Relaxed structures from a DFT study of these cases:
- N on Si's site with added H near the interface of Al2O3 on Si(001)
- N on Si's site near the interface of Al2O3 on Si(001)

They can include metastable forms and reference structures, such as a clean host or a free molecule. Learned potentials proposed many of the starting structures, and made any amorphous part.

A periodic cell (Al54H5O93Si104, charge +1), relaxed in HSE06:
256
Lattice="10.8885 0 0 0 10.8885 0 0.0498 0.3116 31.9149" pbc="T T T"
O 1.426 4.235 0.097
O 4.021 7.114 0.13
Si 8.38 2.59 0.536
Si 0.218 5.294 0.537
Si 5.097 5.942 0.521
Si 6.001 10.428 0.497
Si 10.691 0.465 0.664
Si 2.547 3.187 0.713
Si 3.024 8.273 0.716
Si 7.732 8.77 0.664
Si 6.882 1.341 1.818
Si 1.365 6.979 1.796
Si 9.548 4.174 1.889
Si 6.788 6.984 1.852
Si 9.491 9.718 1.887
Si 1.416 1.555 1.972
Si 4.106 4.352 1.967
Si 4.301 9.69 2.005
Si 5.552 2.863 3.105
Si 2.826 0.166 3.237
Si 8.195 5.604 3.17
Si 0.025 8.327 3.173
Si 8.197 0.147 3.349
Si 10.879 2.853 3.326
Si 2.713 5.694 3.283
Si 5.531 8.284 3.378
Si 4.219 1.537 4.534
Si 6.856 4.226 4.546
Si 1.343 4.309 4.595
Si 9.549 6.971 4.566
Si 1.419 9.669 4.558
Si 9.541 1.515 4.693
Si 4.097 6.974 4.677
Si 6.87 9.655 4.712
Si 2.99 3.121 5.747
Si 10.888 0.07 5.943
Si 5.506 5.592 5.941
Si 5.483 0.17 6.003
Si 8.173 2.896 5.991
Si 10.895 5.631 5.99
Si 2.735 8.335 5.993
Si 8.224 8.282 6.015
H 2.189 2.076 6.647
Si 9.539 4.251 7.342
Si 4.098 9.684 7.345
Si 6.842 1.522 7.367
Si 4.179 4.288 7.369
Si 6.842 6.933 7.352
Si 1.385 6.974 7.355
Si 9.567 9.643 7.371
Si 1.168 1.268 7.567
Si 8.213 0.142 8.709
Si 5.471 2.872 8.715
Si 2.757 5.603 8.698
Si 8.192 5.587 8.727
Si 0.037 8.313 8.733
Si 5.468 8.309 8.696
Si 10.855 2.889 8.753
Si 2.757 10.961 8.791
Si 4.103 1.515 10.061
Si 9.531 1.489 10.133
Si 1.403 4.228 10.053
Si 6.834 4.223 10.085
Si 4.125 6.94 10.083
Si 9.55 6.971 10.07
Si 6.849 9.661 10.055
Si 1.367 9.631 10.153
Si 5.507 0.171 11.379
Si 2.729 2.842 11.412
Si 0.032 5.606 11.384
Si 10.901 0.13 11.505
Si 8.148 2.853 11.471
Si 5.523 5.609 11.454
Si 2.752 8.266 11.461
Si 8.197 8.314 11.452
Si 4.152 4.173 12.707
Si 9.529 4.282 12.721
Si 4.172 9.679 12.689
Si 1.391 1.511 12.832
Si 1.367 6.911 12.811
Si 6.808 1.473 12.859
Si 6.892 6.959 12.867
Si 9.503 9.669 12.871
Si 2.811 5.503 14.029
Si 10.828 2.933 14.071
Si 5.52 8.415 14.114
Si 2.847 10.985 14.075
Si 5.432 2.857 14.181
Si 8.266 5.566 14.236
Si 10.864 8.264 14.181
Si 8.135 11.025 14.288
Si 4.143 6.96 15.269
Si 1.427 4.177 15.376
Si 1.429 9.664 15.372
Si 9.485 1.648 15.526
Si 6.822 4.188 15.539
Si 4.089 1.466 15.57
Si 9.587 6.931 15.697
Si 6.756 9.676 15.727
Si 0.448 0.593 16.412
Si 2.143 2.27 16.575
Si 2.665 8.128 16.621
Si 5.686 5.895 16.652
Si 0.509 5.795 16.77
Si 7.945 2.721 17.048
Si 7.967 8.095 17.034
Si 5.592 0.43 17.101
O 1.558 7.012 17.142
O 6.846 6.902 17.278
O 6.964 1.376 17.504
H 0.13 0.294 17.835
H 4.904 5.341 17.772
O 3.59 8.701 17.796
O 2.182 2.345 18.231
O 0.438 5.033 18.213
O 8.517 8.753 18.39
O 8.277 3.348 18.468
O 5.195 0.372 18.728
Al 1.614 0.847 19.301
Al 1.067 3.62 19.261
O 1.491 10.028 19.279
Al 7.028 0.882 19.416
Al 3.737 8.258 19.457
O 8.785 0.603 19.604
O 2.505 4.661 19.603
O 5.435 7.606 19.609
O 0.344 2.045 19.683
O 5.416 4.699 19.827
Al 1.167 6.039 19.766
O 7.923 5.609 19.862
Al 8.648 9.629 19.935
O 2.249 7.469 19.995
Al 7.634 3.773 20.149
Al 6.262 6.149 20.051
O 10.696 7.195 20.097
O 6.583 2.293 20.312
O 6.91 10.158 20.309
Al 4.447 0.204 20.417
Al 0.859 8.775 20.354
O 2.904 1.048 20.506
Al 9.832 1.595 20.631
Al 3.91 4.421 20.585
O 0.287 4.666 20.583
Al 9.125 6.626 20.706
O 4.291 9.397 20.691
O 10.173 9.619 20.805
Al 6.03 8.71 20.971
O 8.084 8.103 21.082
O 9.07 3.125 21.156
O 4.144 3.027 21.633
O 6.12 6.611 21.793
O 5.238 0.726 21.92
O 10.621 0.921 22.039
O 3.42 5.488 22.014
Al 2.827 1.896 22.062
Al 5.861 2.494 22.064
O 6.938 4.052 22.052
O 1.382 9.195 22.11
Al 10.445 4.436 22.151
O 9.093 5.686 22.231
O 1.547 3.106 22.392
Al 10.651 10.027 22.516
O 6.227 9.134 22.734
Al 4.667 6.461 22.757
O 7.372 1.666 22.906
Al 8.215 8.44 22.885
Al 6.676 10.926 22.908
Al 8.335 3.115 22.964
Al 2.185 4.638 22.984
O 0.731 5.598 23.055
Al 7.235 5.571 23.098
O 10.004 8.299 23.18
O 2.18 0.871 23.319
O 3.995 7.961 23.256
O 8.357 10.211 23.252
O 10.081 3.16 23.432
Al 2.437 8.759 23.404
Al 0.44 1.797 23.501
Al 10.917 6.989 23.942
O 5.301 2.73 23.967
O 5.501 5.565 23.988
O 7.667 7.145 23.955
O 10.758 10.815 24.241
O 7.974 4.348 24.303
Al 4.991 9.172 24.272
O 2.998 4.151 24.453
O 5.74 10.821 24.493
O 1.479 7.831 24.57
Al 4.768 4.202 24.707
O 3.209 9.742 24.72
Al 9.146 10.471 24.833
Al 2.156 0.43 25.072
Al 5.092 1.417 25.082
O 1.058 2.046 25.286
O 10.283 6.15 25.357
Al 8.89 5.067 25.584
Al 7.412 7.68 25.641
O 5.725 8.292 25.643
O 3.46 1.559 25.667
O 8.574 9.036 25.698
Al 2.349 3.125 25.84
O 8.559 0.584 26.191
Al 2.021 8.439 26.187
O 7.747 6.104 26.439
O 1.456 10.22 26.433
O 4.53 4.344 26.484
O 5.886 2.001 26.565
O 1.869 4.872 26.637
O 3.488 7.434 26.748
O 9.884 4.23 26.808
Al 0.29 5.753 26.92
Al 3.438 5.704 27.056
Al 7.366 1.359 27.181
O 0.82 7.523 27.181
Al 5.211 8.115 27.414
Al 8.247 9.756 27.352
O 2.793 2.863 27.701
Al 4.759 2.866 27.682
O 7.263 8.293 27.671
Al 0.427 10.868 27.728
O 9.958 9.732 27.95
Al 9.681 2.985 27.983
O 7.975 2.645 28.168
Al 7.636 6.596 28.16
O 7.073 10.884 28.228
O 10.637 1.532 28.316
O 5.676 6.543 28.254
O 4.705 9.419 28.389
O 9.449 6.905 28.542
Al 10.661 8.143 28.477
Al 1.923 4.21 28.741
O 0.515 5.244 28.687
O 4.46 1.354 28.795
O 3.348 5.273 28.829
Al 2.732 1.551 28.938
O 1.809 10.961 28.931
O 5.63 3.778 28.962
Al 5.474 10.748 29.122
O 7.979 5.231 29.284
Al 5.024 5.401 29.405
Al 7.316 3.641 29.521
Al 9.825 5.419 29.612
O 9.907 3.513 29.675
O 1.671 2.732 29.839
O 0.571 8.606 29.885
Al 10.893 2.096 30.136
Al 1.41 9.963 30.365
O 5.715 10.9 30.849
O 0.411 0.465 31.028
O 5.52 5.588 31.03
O 7.543 3.186 31.158
O 10.28 6.001 31.182
H 8.209 8.696 31.204
H 3.386 2.853 31.548
O 2.604 9.643 31.521
O 9.797 2.011 31.892

A periodic cell (Al54H5O93Si104, net moment 1 μB), relaxed in HSE06:
256
Lattice="10.8885 0 0 0 10.8885 0 0.0498 0.3116 31.9149" pbc="T T T"
O 1.411 4.243 0.083
O 4.01 7.107 0.122
Si 8.355 2.593 0.548
Si 0.207 5.307 0.538
Si 5.085 5.939 0.533
Si 5.982 10.434 0.497
Si 10.678 0.47 0.681
Si 2.53 3.199 0.723
Si 3.018 8.271 0.716
Si 7.714 8.777 0.665
Si 6.83 1.353 1.824
Si 1.354 6.99 1.798
Si 9.534 4.183 1.884
Si 6.776 6.989 1.858
Si 9.473 9.724 1.89
Si 1.403 1.565 1.983
Si 4.084 4.361 1.984
Si 4.291 9.687 2.009
Si 2.824 0.168 3.241
Si 5.494 2.855 3.151
Si 8.179 5.606 3.175
Si 0.013 8.336 3.176
Si 8.16 0.158 3.329
Si 10.867 2.877 3.329
Si 2.688 5.705 3.29
Si 5.52 8.284 3.389
Si 4.141 1.549 4.6
Si 6.832 4.228 4.551
Si 1.362 4.299 4.61
Si 9.54 6.979 4.566
Si 1.407 9.685 4.556
Si 9.511 1.521 4.658
Si 4.086 6.971 4.684
Si 6.865 9.659 4.713
Si 10.887 0.126 5.908
Si 2.77 2.956 5.905
Si 5.48 0.178 5.996
Si 8.172 2.908 5.985
Si 5.476 5.57 5.956
Si 10.893 5.634 5.972
Si 2.729 8.347 5.992
Si 8.234 8.299 6.02
Si 1.162 1.755 7.092
Si 4.126 4.233 7.337
Si 9.525 4.283 7.337
Si 6.851 6.918 7.342
Si 1.392 6.969 7.348
Si 4.168 9.631 7.337
Si 6.846 1.526 7.361
Si 9.603 9.676 7.353
H 2.087 0.843 8.05
Si 8.234 0.149 8.695
Si 5.478 2.883 8.7
Si 10.86 2.928 8.694
Si 2.778 5.598 8.686
Si 8.197 5.604 8.719
Si 0.057 8.326 8.714
Si 5.509 8.284 8.696
Si 3.019 10.766 8.974
Si 1.415 4.226 10.028
Si 6.88 9.66 10.045
Si 4.194 1.515 10.109
Si 9.579 1.499 10.087
Si 6.855 4.221 10.072
Si 4.145 6.933 10.075
Si 9.576 6.977 10.058
Si 1.392 9.604 10.166
Si 5.572 0.165 11.409
Si 2.747 2.839 11.39
Si 8.189 2.849 11.443
Si 0.06 5.605 11.372
Si 5.544 5.601 11.444
Si 8.226 8.315 11.443
Si 0.041 0.139 11.481
Si 2.778 8.25 11.467
Si 4.175 4.162 12.695
Si 9.556 4.281 12.706
Si 4.202 9.674 12.684
Si 1.417 1.51 12.82
Si 1.397 6.894 12.814
Si 6.873 1.472 12.868
Si 6.915 6.957 12.855
Si 9.538 9.672 12.857
Si 2.842 5.488 14.029
Si 10.854 2.93 14.061
Si 5.544 8.409 14.112
Si 2.875 10.983 14.066
Si 5.468 2.852 14.168
Si 8.291 5.564 14.223
Si 10.893 8.261 14.169
Si 8.185 11.022 14.296
Si 4.17 6.951 15.269
Si 1.452 4.171 15.373
Si 1.458 9.658 15.362
Si 9.524 1.646 15.535
Si 6.851 4.187 15.53
Si 4.118 1.467 15.56
Si 9.61 6.933 15.686
Si 6.786 9.673 15.721
Si 0.491 0.592 16.409
Si 2.174 2.272 16.573
Si 5.716 5.89 16.649
Si 2.688 8.12 16.614
Si 0.53 5.794 16.76
Si 7.969 2.72 17.043
Si 7.989 8.092 17.031
Si 5.614 0.427 17.09
O 1.581 7.007 17.146
O 6.868 6.901 17.289
O 6.983 1.375 17.505
H 0.179 0.3 17.837
H 4.941 5.332 17.772
O 3.598 8.701 17.799
O 2.194 2.35 18.234
O 0.448 5.036 18.21
O 8.532 8.749 18.395
O 8.29 3.343 18.472
O 5.21 0.376 18.724
Al 1.619 0.847 19.288
Al 1.075 3.62 19.252
O 1.502 10.026 19.294
Al 7.035 0.886 19.407
Al 3.734 8.262 19.458
O 8.792 0.603 19.606
O 2.51 4.664 19.606
O 5.433 7.604 19.62
O 0.352 2.046 19.683
O 5.421 4.696 19.835
Al 1.168 6.039 19.756
O 7.926 5.607 19.865
Al 8.654 9.629 19.932
O 2.251 7.469 20.003
Al 7.641 3.771 20.145
Al 6.265 6.148 20.052
O 10.698 7.196 20.1
O 6.59 2.292 20.313
O 6.918 10.161 20.309
Al 4.454 0.211 20.407
Al 0.862 8.773 20.36
O 2.909 1.051 20.501
Al 9.84 1.596 20.628
Al 3.913 4.421 20.587
O 0.289 4.667 20.578
Al 9.127 6.627 20.705
O 4.294 9.406 20.687
O 10.175 9.616 20.81
Al 6.03 8.719 20.966
O 8.084 8.102 21.084
O 9.076 3.125 21.158
O 4.145 3.026 21.635
O 6.125 6.601 21.799
O 5.241 0.728 21.917
O 10.622 0.921 22.039
O 3.422 5.488 22.016
Al 2.826 1.895 22.058
Al 5.864 2.494 22.064
O 6.942 4.048 22.055
Al 10.447 4.433 22.145
O 1.381 9.195 22.117
O 9.096 5.686 22.231
O 1.545 3.106 22.386
Al 10.65 10.027 22.518
O 6.223 9.134 22.732
Al 4.669 6.46 22.76
O 7.374 1.665 22.909
Al 8.214 8.438 22.886
Al 6.675 10.926 22.906
Al 8.337 3.114 22.964
Al 2.184 4.636 22.981
O 0.731 5.597 23.056
Al 7.234 5.569 23.098
O 10.003 8.297 23.183
O 8.355 10.209 23.249
O 2.181 0.875 23.323
O 3.992 7.96 23.257
O 10.083 3.16 23.433
Al 2.435 8.758 23.41
Al 0.44 1.799 23.502
Al 10.915 6.986 23.945
O 5.301 2.727 23.969
O 5.499 5.562 23.993
O 7.664 7.144 23.956
O 10.752 10.816 24.242
O 7.974 4.346 24.303
Al 4.988 9.173 24.271
O 2.997 4.142 24.446
O 5.737 10.822 24.491
O 1.476 7.831 24.575
Al 4.762 4.198 24.709
O 3.207 9.746 24.719
Al 9.139 10.475 24.834
Al 2.155 0.434 25.078
Al 5.089 1.418 25.087
O 1.057 2.049 25.285
O 10.275 6.149 25.357
Al 8.886 5.065 25.588
Al 7.406 7.678 25.643
O 5.718 8.288 25.639
O 3.458 1.563 25.677
O 8.562 9.039 25.694
Al 2.341 3.136 25.847
O 8.548 0.59 26.185
Al 2.013 8.438 26.194
O 7.738 6.1 26.438
O 1.451 10.221 26.437
O 4.515 4.34 26.484
O 5.881 2.005 26.567
O 1.862 4.883 26.61
O 9.879 4.225 26.809
O 3.481 7.432 26.75
Al 0.287 5.75 26.921
Al 3.422 5.701 27.061
Al 7.361 1.363 27.184
O 0.812 7.523 27.182
Al 5.2 8.112 27.412
Al 8.236 9.757 27.35
O 2.773 2.873 27.713
Al 4.746 2.865 27.685
O 7.257 8.289 27.664
Al 0.421 10.866 27.741
O 9.946 9.73 27.939
Al 9.677 2.984 27.992
O 7.969 2.649 28.17
Al 7.627 6.592 28.16
O 7.063 10.883 28.223
O 10.625 1.528 28.325
O 5.666 6.543 28.254
O 4.697 9.426 28.369
O 9.444 6.898 28.529
Al 10.649 8.143 28.475
O 0.513 5.239 28.683
O 4.446 1.356 28.788
Al 1.915 4.205 28.785
O 3.337 5.274 28.833
Al 2.718 1.553 28.95
O 1.803 10.96 28.936
O 5.619 3.782 28.959
Al 5.462 10.747 29.122
O 7.971 5.231 29.282
Al 5.015 5.404 29.415
Al 7.304 3.643 29.526
Al 9.82 5.419 29.616
O 9.903 3.519 29.677
O 1.655 2.725 29.853
O 0.557 8.62 29.874
Al 10.871 2.096 30.166
Al 1.398 9.968 30.379
O 5.697 10.898 30.842
O 0.401 0.467 31.038
O 5.514 5.586 31.035
O 7.535 3.18 31.153
O 10.282 6.018 31.17
H 8.185 8.703 31.201
O 2.612 9.635 31.505
H 3.373 2.871 31.553
O 9.777 2.01 31.889

A periodic cell (Al54H5O93Si104, charge -1), relaxed in HSE06:
256
Lattice="10.8885 0 0 0 10.8885 0 0.0498 0.3116 31.9149" pbc="T T T"
O 1.431 4.24 0.054
O 4.02 7.095 0.095
Si 0.225 5.297 0.541
Si 5.097 5.936 0.537
Si 6 10.427 0.509
Si 8.367 2.578 0.557
Si 10.68 0.45 0.694
Si 2.544 3.193 0.719
Si 3.035 8.247 0.727
Si 7.728 8.769 0.676
Si 6.874 1.33 1.847
Si 1.376 6.961 1.824
Si 9.553 4.169 1.888
Si 6.78 6.99 1.872
Si 9.477 9.716 1.915
Si 1.407 1.558 1.973
Si 4.098 4.357 1.978
Si 4.309 9.668 2.007
Si 5.517 2.851 3.119
Si 2.831 0.156 3.212
Si 8.192 5.598 3.174
Si 0.029 8.324 3.185
Si 10.89 2.871 3.341
Si 2.701 5.66 3.325
Si 8.169 0.121 3.39
Si 5.561 8.311 3.419
Si 4.137 1.568 4.535
Si 6.846 4.214 4.548
Si 9.544 6.972 4.571
Si 1.421 9.683 4.559
Si 9.556 1.502 4.68
Si 1.384 4.251 4.674
Si 4.108 6.969 4.669
Si 6.797 9.733 4.818
Si 5.487 5.568 5.95
Si 0.067 0.135 5.966
Si 2.796 2.855 5.976
Si 8.203 2.897 5.981
Si 0.012 5.628 5.968
Si 2.745 8.328 5.984
Si 8.223 8.311 5.993
Si 5.295 0.356 6.172
H 4.249 1.379 7.077
Si 1.423 1.497 7.329
Si 4.142 4.222 7.324
Si 9.565 4.254 7.339
Si 6.864 6.919 7.326
Si 1.394 6.965 7.342
Si 9.615 9.656 7.333
Si 6.899 1.542 7.388
Si 4.099 9.635 7.377
Si 2.765 0.139 8.703
Si 8.267 0.139 8.688
Si 0.039 2.859 8.673
Si 5.487 2.884 8.695
Si 2.787 5.594 8.669
Si 8.212 5.587 8.713
Si 0.066 8.331 8.713
Si 5.498 8.278 8.685
Si 4.131 1.508 10.025
Si 1.414 4.227 10.017
Si 9.575 6.982 10.043
Si 6.876 9.666 10.024
Si 9.587 1.507 10.089
Si 6.846 4.232 10.07
Si 4.143 6.933 10.07
Si 1.402 9.688 10.097
Si 5.532 0.178 11.353
Si 2.757 2.844 11.377
Si 8.186 2.861 11.431
Si 0.058 5.612 11.356
Si 5.545 5.614 11.447
Si 2.768 8.296 11.414
Si 8.219 8.322 11.43
Si 0.038 0.141 11.48
Si 4.17 4.175 12.689
Si 9.555 4.29 12.697
Si 4.197 9.686 12.664
Si 1.416 1.521 12.809
Si 6.842 1.482 12.826
Si 1.393 6.931 12.773
Si 9.527 9.682 12.847
Si 6.913 6.969 12.851
Si 2.833 5.519 14.003
Si 10.852 2.943 14.053
Si 5.537 8.423 14.099
Si 2.873 10.993 14.053
Si 5.462 2.862 14.157
Si 8.29 5.573 14.216
Si 10.888 8.275 14.156
Si 8.159 0.148 14.269
Si 4.164 6.966 15.259
Si 1.448 4.196 15.357
Si 1.455 9.669 15.353
Si 9.509 1.656 15.516
Si 6.846 4.195 15.524
Si 4.113 1.477 15.552
Si 9.608 6.945 15.677
Si 6.777 9.685 15.71
Si 0.485 0.608 16.389
Si 2.167 2.29 16.555
Si 5.711 5.903 16.638
Si 2.683 8.131 16.609
Si 0.526 5.808 16.752
Si 7.965 2.728 17.036
Si 7.984 8.105 17.02
Si 5.607 0.436 17.081
O 1.579 7.018 17.153
O 6.862 6.914 17.286
O 6.977 1.384 17.507
H 0.184 0.325 17.824
H 4.936 5.35 17.765
O 3.589 8.71 17.801
O 2.179 2.361 18.222
O 0.444 5.047 18.206
O 8.523 8.755 18.394
O 8.288 3.342 18.472
O 5.206 0.383 18.723
Al 1.066 3.627 19.241
Al 1.609 0.855 19.272
O 1.489 10.034 19.299
Al 7.029 0.891 19.398
Al 3.724 8.267 19.457
O 8.785 0.606 19.607
O 2.5 4.667 19.61
O 5.422 7.606 19.629
O 0.346 2.053 19.685
Al 1.158 6.045 19.747
O 5.41 4.698 19.836
O 7.918 5.607 19.867
Al 8.646 9.632 19.929
O 2.242 7.474 20.006
Al 7.639 3.77 20.14
Al 6.257 6.149 20.054
O 10.689 7.202 20.1
O 6.585 2.294 20.313
O 6.911 10.165 20.309
Al 4.447 0.219 20.399
Al 0.853 8.778 20.361
O 2.9 1.059 20.492
Al 9.836 1.597 20.627
Al 3.904 4.424 20.587
O 0.275 4.674 20.572
Al 9.12 6.627 20.705
O 4.285 9.414 20.684
O 10.164 9.618 20.814
Al 6.021 8.727 20.964
O 8.075 8.101 21.086
O 9.071 3.126 21.159
O 4.137 3.029 21.638
O 6.119 6.593 21.804
O 5.233 0.73 21.914
O 10.617 0.923 22.041
O 3.415 5.49 22.017
Al 2.815 1.898 22.053
Al 5.858 2.495 22.063
O 6.935 4.047 22.058
Al 10.441 4.433 22.141
O 1.373 9.2 22.12
O 9.09 5.686 22.232
O 1.532 3.108 22.376
Al 10.641 10.029 22.521
O 6.212 9.135 22.731
Al 4.663 6.459 22.763
O 7.37 1.663 22.907
Al 8.207 8.436 22.888
Al 6.666 10.927 22.905
Al 8.33 3.114 22.964
Al 2.178 4.634 22.978
O 0.725 5.596 23.056
Al 7.226 5.567 23.1
O 9.995 8.296 23.186
O 8.347 10.208 23.25
O 2.177 0.882 23.326
O 3.985 7.959 23.26
O 10.076 3.161 23.433
Al 2.428 8.761 23.412
Al 0.434 1.801 23.504
Al 10.908 6.982 23.948
O 5.301 2.723 23.974
O 5.49 5.558 23.998
O 7.654 7.144 23.959
O 10.742 10.819 24.242
O 7.967 4.344 24.305
Al 4.981 9.173 24.275
O 2.996 4.122 24.43
O 5.728 10.823 24.492
O 1.469 7.832 24.575
Al 4.754 4.193 24.711
O 3.202 9.751 24.719
Al 9.129 10.477 24.836
Al 2.15 0.442 25.086
Al 5.084 1.418 25.096
O 1.055 2.053 25.285
O 10.264 6.144 25.357
Al 8.88 5.056 25.593
Al 7.399 7.675 25.649
O 5.71 8.286 25.643
O 3.453 1.567 25.695
O 8.55 9.041 25.692
Al 2.33 3.152 25.856
O 8.538 0.594 26.183
Al 2.005 8.434 26.198
O 7.729 6.092 26.438
O 1.444 10.219 26.44
O 4.494 4.332 26.485
O 5.878 2.008 26.573
O 1.857 4.902 26.555
O 9.877 4.213 26.809
O 3.473 7.429 26.759
Al 0.288 5.735 26.916
Al 3.398 5.694 27.068
Al 7.358 1.365 27.192
O 0.804 7.513 27.175
Al 5.192 8.105 27.418
Al 8.228 9.753 27.352
O 2.747 2.886 27.735
Al 4.734 2.861 27.691
O 7.258 8.278 27.662
Al 0.42 10.852 27.761
O 9.938 9.719 27.934
Al 9.681 2.976 28.002
O 7.969 2.646 28.18
Al 7.625 6.581 28.164
O 7.059 10.879 28.222
O 10.619 1.513 28.337
O 5.662 6.537 28.257
O 4.702 9.424 28.373
O 9.446 6.88 28.521
Al 10.643 8.132 28.468
O 0.525 5.223 28.675
O 4.436 1.351 28.784
O 3.328 5.271 28.844
Al 1.914 4.191 28.869
O 1.806 10.945 28.942
Al 2.708 1.544 28.96
O 5.614 3.78 28.958
Al 5.461 10.745 29.137
O 7.973 5.222 29.284
Al 5.013 5.403 29.424
Al 7.296 3.638 29.54
Al 9.825 5.409 29.623
O 9.915 3.516 29.679
O 1.646 2.696 29.884
O 0.565 8.613 29.852
Al 10.853 2.077 30.197
Al 1.4 9.952 30.392
O 5.713 10.907 30.847
O 0.397 0.439 31.042
O 5.532 5.578 31.035
O 7.546 3.169 31.157
O 10.305 6.015 31.164
H 8.199 8.697 31.209
H 3.392 2.875 31.544
O 2.61 9.604 31.51
O 9.785 1.992 31.871
